Relaxed structures from a DFT study of the aqueous cleavage of the Si-O bond of Si(CH2Cl)(OH)2-OSiH3 (a cluster model of a low-k film or a silane's monolayer) by HF with H3O⁺; 3 further explicit waters, its parts already together

They can include metastable forms and fragments. Learned potentials proposed many of the starting structures.

The reactants' complex (1 C, 1 Cl, 1 F, 17 H, 7 O and 2 Si atoms, charge +1, singlet), relaxed in B3LYP-D4 in a continuum of water:
29
pbc="F F F"
O 0.044 1.287 1.516
Si 1.036 1.237 0.2
O 0.887 -0.264 -0.427
C 2.791 1.662 0.668
Cl 3.461 0.475 1.873
O 0.576 2.286 -0.942
Si -0.55 3.038 -1.884
F -2.19 -2.62 -1.391
O -0.707 -1.083 -2.425
O -2.053 -0.384 2.047
O -1.463 -2.625 1.078
O 1.158 -2.554 0.972
H 0.03 2.071 2.087
H 1.058 -1.076 0.115
H 2.857 2.657 1.128
H 3.454 1.639 -0.207
H -1.207 2.035 -2.758
H -1.564 3.689 -1.021
H 0.147 4.05 -2.707
H -0.454 -2.664 1.063
H -1.182 -0.317 -2.789
H -1.544 -1.92 -1.871
H -0.107 -0.725 -1.716
H -1.729 -1.686 1.471
H -2.848 -0.008 1.638
H -1.772 -2.654 0.121
H -1.322 0.251 1.844
H 1.609 -2.515 1.832
H 1.584 -3.28 0.485

The products' complex (1 C, 1 Cl, 1 F, 17 H, 7 O and 2 Si atoms, charge +1, singlet), relaxed in B3LYP-D4 in a continuum of water:
29
pbc="F F F"
O 2.156 1.299 0.599
Si 2.192 0.035 -0.44
O 0.973 -0.967 -0.089
C 2.046 0.587 -2.208
Cl 1.989 -0.82 -3.355
O -1.483 -0.644 -1.131
Si -1.921 -0.724 -2.736
F 3.605 -0.717 -0.249
O -0.261 2.683 0.947
O -1.813 -0.525 2.896
O 0.515 -1.909 2.336
O -2.125 0.93 0.829
H 2.908 1.911 0.663
H 0.83 -1.337 0.832
H 1.125 1.167 -2.361
H 2.9 1.213 -2.502
H -1.575 -2.052 -3.295
H -3.385 -0.515 -2.757
H -1.245 0.336 -3.521
H -0.558 -0.85 -0.84
H 0.615 2.239 0.891
H -2.031 0.33 1.666
H -0.264 3.146 1.8
H -2.54 -1.148 3.052
H -1.011 -1.081 2.747
H 0.447 -2.878 2.354
H 1.222 -1.693 2.968
H -1.379 1.639 0.88
H -1.933 0.345 0.024

An intermediate (1 C, 1 Cl, 1 F, 17 H, 7 O and 2 Si atoms, charge +1, singlet), relaxed in B3LYP-D4 in a continuum of water:
29
pbc="F F F"
O 1.342 0.422 0.872
Si 0.925 -1.148 0.436
O -0.835 -0.463 0.027
C 0.12 -2.232 1.756
Cl -0.503 -3.775 1.012
O 0.966 -1.567 -1.159
Si 2.025 -2.334 -2.162
F 2.498 -1.728 0.741
O -2.204 0.877 1.971
O -0.802 3.418 -0.86
O -1.023 1.026 -2.192
O -0.165 2.438 1.381
H 2.26 0.53 1.169
H -1.369 -0.023 0.736
H 0.84 -2.536 2.525
H -0.741 -1.756 2.24
H 2.339 -3.696 -1.665
H 1.368 -2.435 -3.487
H 3.281 -1.558 -2.299
H -0.924 0.078 -0.807
H -3.116 1.148 1.775
H -2.232 0.471 2.853
H -0.871 2.625 -1.446
H -0.113 3.979 -1.252
H 0.477 1.669 1.174
H -0.301 0.816 -2.807
H -1.839 0.888 -2.701
H -0.998 1.981 1.704
H -0.404 2.883 0.467

An intermediate (1 C, 1 Cl, 1 F, 17 H, 7 O and 2 Si atoms, charge +1, singlet), relaxed in B3LYP-D4 in a continuum of water:
29
pbc="F F F"
O -1.016 0.473 0.907
Si 0.075 1.699 0.382
O -0.278 2.607 -0.954
C 1.766 1.724 1.219
Cl 3.114 2.137 0.07
O 0.671 0.408 -0.854
Si 0.573 0.46 -2.547
F -0.636 2.761 1.481
O 0.084 -3.501 -0.713
O -2.742 0.81 2.757
O -1.806 -1.562 -0.279
O 1.784 -1.58 0.151
H -1.137 -2.265 -0.472
H -0.73 3.449 -0.796
H 2.012 0.743 1.647
H 1.807 2.473 2.018
H -0.84 0.563 -2.958
H 1.386 1.568 -3.08
H 1.137 -0.842 -2.969
H -1.686 0.645 1.669
H -2.791 0.03 3.334
H -0.042 -4.317 -0.201
H 0.198 -3.79 -1.633
H 1.162 -0.434 -0.44
H -2.533 1.55 3.35
H -1.287 -0.398 0.368
H -2.207 -1.336 -1.133
H 1.271 -2.37 -0.154
H 2.691 -1.702 -0.171

An intermediate (1 C, 1 Cl, 1 F, 17 H, 7 O and 2 Si atoms, charge +1, singlet), relaxed in B3LYP-D4 in a continuum of water:
29
pbc="F F F"
O 0.827 -0.869 -1.421
Si -0.328 -1.722 -0.557
O -0.075 -2.003 1.07
C -2.075 -1.948 -1.231
Cl -2.448 -0.805 -2.596
O -0.841 0.071 0.09
Si -1.476 0.481 1.608
F 0.234 -3.231 -1.055
O -0.684 2.14 -1.489
O 2.221 -0.74 2.117
O 1.327 2.91 0.224
O 2.465 0.649 -0.018
H 1.355 -1.413 -2.026
H 0.073 -2.932 1.307
H -2.831 -1.762 -0.457
H -2.223 -2.958 -1.632
H -2.052 1.831 1.425
H -2.524 -0.499 1.953
H -0.406 0.51 2.622
H -0.794 0.826 -0.583
H -0.38 1.942 -2.39
H -1.525 2.615 -1.597
H 2.04 1.587 0.095
H 1.397 -1.223 1.881
H 1.995 -0.219 2.904
H 1.863 3.656 -0.089
H 0.585 2.823 -0.419
H 2.422 0.16 0.888
H 1.857 0.122 -0.625

An intermediate (1 C, 1 Cl, 1 F, 17 H, 7 O and 2 Si atoms, charge +1, singlet), relaxed in B3LYP-D4 in a continuum of water:
29
pbc="F F F"
O -0.64 0.256 2.903
Si 0.317 -0.507 1.765
O -0.369 -1.513 0.537
C 2.21 -0.411 1.851
Cl 3.027 1.117 1.298
O 0.082 0.853 0.659
Si -0.615 2.328 0.927
F 0.423 -1.937 2.757
O -2.193 -0.809 -0.997
O 1.548 -1.875 -1.578
O -1.318 0.775 -2.877
O 1.04 0.624 -1.688
H -0.77 -0.239 3.725
H -1.394 -1.077 -0.344
H 2.534 -0.559 2.89
H 2.648 -1.223 1.253
H -0.376 3.116 -0.309
H -0.005 3.043 2.072
H -2.079 2.216 1.135
H -0.527 -2.424 0.835
H 1.309 -0.369 -1.756
H -1.875 -0.174 -1.724
H 1.252 -2.401 -2.338
H 0.878 -2.022 -0.879
H -2.875 -0.345 -0.477
H -1.714 1.663 -2.885
H -1.438 0.422 -3.776
H 0.691 0.739 -0.716
H 0.226 0.732 -2.263

An intermediate (1 C, 1 Cl, 1 F, 17 H, 7 O and 2 Si atoms, charge +1, singlet), relaxed in B3LYP-D4 in a continuum of water:
29
pbc="F F F"
O 0.733 0.652 0.664
Si 0.327 -0.974 0.304
O -1.28 -0.293 -0.467
C -0.729 -1.899 1.564
Cl -1.394 -3.427 0.825
O 0.667 -1.542 -1.198
Si 1.894 -2.38 -1.92
F 1.8 -1.472 0.969
O -2.804 1.298 1.043
O -0.575 2.649 0.028
O 2.953 1.344 1.718
O -0.939 1.435 -2.473
H 1.628 0.896 1.111
H -1.906 0.219 0.121
H -0.144 -2.212 2.436
H -1.596 -1.318 1.903
H 2.112 -3.679 -1.241
H 1.485 -2.616 -3.324
H 3.149 -1.591 -1.896
H -1.175 0.251 -1.299
H -2.835 1.102 1.993
H -3.729 1.423 0.775
H 0.171 1.536 0.397
H -0.716 2.481 -0.93
H -1.446 2.446 0.437
H 3.334 0.657 2.289
H 2.848 2.121 2.293
H -1.674 1.59 -3.089
H -0.157 1.303 -3.033
